Relaxed structures: In0.125Ga0.875As0.25Sb0.75/Al0.6875Ga0.3125As0.125Sb0.875 on InAs(001)

Each layer is strained to the substrate's lattice, and an alloy is one quasirandom cell.

Bulk Al0.6875Ga0.3125As0.125Sb0.875, strained in its (001) plane (11 Al, 2 As, 5 Ga and 14 Sb atoms), relaxed in r2SCAN+rVV10:
32
Lattice="8.6069 0 0 0 8.6069 0 0 0 12.1754" pbc="T T T"
Al 4.319 8.499 0.646
Al 4.305 4.406 0.667
Al 8.593 8.606 0.732
Al 0 4.307 0.756
Sb 2.174 4.316 2.264
Sb 6.433 4.32 2.258
Sb 2.174 8.602 2.264
Sb 6.432 8.587 2.252
Al 6.445 2.148 3.784
Ga 2.174 2.171 3.818
Al 2.151 6.445 3.842
Al 6.457 6.457 3.815
Sb 4.321 2.17 5.36
Sb 8.6 2.167 5.359
Sb 4.323 6.437 5.37
Sb 8.588 6.438 5.373
Ga 4.306 0.004 6.848
Ga 4.393 4.3 6.934
Ga 8.604 8.598 6.874
Al 8.492 4.315 6.973
Sb 2.171 4.325 8.388
As 6.424 4.318 8.404
Sb 2.17 8.584 8.385
Sb 6.437 8.6 8.389
Ga 6.438 2.243 9.805
Al 2.158 2.154 9.88
Al 6.355 6.356 9.882
Al 2.267 6.449 9.972
Sb 4.325 2.163 11.389
Sb 8.578 2.169 11.371
As 4.329 6.437 11.38
Sb 8.595 6.441 11.37

A superlattice of the two layers (18 Al, 9 As, 26 Ga, 4 In and 39 Sb atoms), relaxed in r2SCAN:
96
Lattice="8.6069 0 0 0 8.6069 0 0 0 36.2934" pbc="T T T"
In 0.011 4.299 0.679
Ga 4.311 4.286 0.774
Ga 4.315 0.005 0.922
Ga 8.602 8.602 0.859
As 2.129 8.547 2.212
As 6.486 0.026 2.277
Sb 6.413 4.273 2.337
Sb 2.216 4.376 2.329
Ga 2.154 6.604 3.731
Ga 6.458 6.568 3.678
In 2.057 2.022 3.827
Ga 6.536 2.035 3.786
Sb 4.33 6.528 5.237
Sb 8.584 6.495 5.234
Sb 4.405 2.101 5.323
As 8.486 2.093 5.325
Ga 8.569 4.216 6.661
Ga 4.319 4.327 6.724
Ga 8.494 0.064 6.777
Ga 4.422 8.6 6.847
Sb 2.157 0.015 8.202
As 6.458 0.006 8.229
Sb 2.132 4.287 8.222
Sb 6.46 4.305 8.259
Ga 6.435 2.021 9.677
Ga 2.163 6.486 9.731
Ga 6.457 6.591 9.654
Ga 2.173 2.12 9.756
Sb 8.588 2.014 11.2
Sb 8.582 6.599 11.178
Sb 4.326 2.107 11.281
Sb 4.343 6.501 11.256
Ga 4.367 4.305 12.731
In 8.556 4.319 12.698
Ga 4.317 0 12.897
Ga 8.596 8.594 12.886
Sb 2.232 4.384 14.239
As 2.141 8.544 14.2
As 6.472 0.013 14.286
Sb 6.389 4.295 14.395
Ga 2.166 6.578 15.683
Ga 6.443 6.593 15.734
Ga 6.519 2.021 15.796
In 2.081 2.054 15.773
Sb 0.017 6.498 17.222
Sb 4.384 2.095 17.341
As 8.515 2.11 17.288
Sb 4.287 6.533 17.266
Al 8.585 4.202 18.641
Al 8.603 0.099 18.737
Al 4.312 4.324 18.758
Al 4.291 8.604 18.906
Sb 6.495 0.004 20.342
Sb 2.112 4.274 20.252
Sb 6.485 4.306 20.272
Sb 2.098 0.034 20.382
Al 2.112 6.413 21.846
Al 6.489 6.443 21.839
Ga 2.128 2.2 21.902
Al 6.474 2.169 21.852
Sb 4.316 2.18 23.385
Sb 4.314 6.428 23.353
Sb 8.591 6.423 23.425
Sb 8.589 2.182 23.457
Ga 4.395 4.31 24.948
Ga 4.303 8.602 24.858
Ga 8.605 8.588 24.921
Al 8.49 4.325 25.037
Sb 2.178 4.331 26.414
As 6.416 4.324 26.428
Sb 2.177 8.578 26.421
Sb 6.429 8.592 26.419
Ga 6.437 2.25 27.822
Al 2.157 2.162 27.901
Al 6.356 6.345 27.906
Al 2.267 6.439 28.002
Sb 4.327 2.18 29.397
Sb 8.576 2.181 29.395
As 4.335 6.409 29.39
Sb 8.591 6.421 29.399
Al 4.334 8.491 30.763
Al 4.308 4.402 30.884
Al 8.582 8.601 30.905
Al 0 4.303 30.991
Sb 2.207 8.582 32.351
Sb 6.402 8.587 32.397
Sb 2.186 4.312 32.501
Sb 6.425 4.314 32.498
Ga 2.215 2.085 33.952
Al 6.411 2.103 33.98
Al 2.195 6.509 34.009
Al 6.423 6.496 34.003
Sb 0.026 2.011 35.432
Sb 8.604 6.592 35.462
Sb 4.295 2.105 35.589
Sb 4.321 6.49 35.616
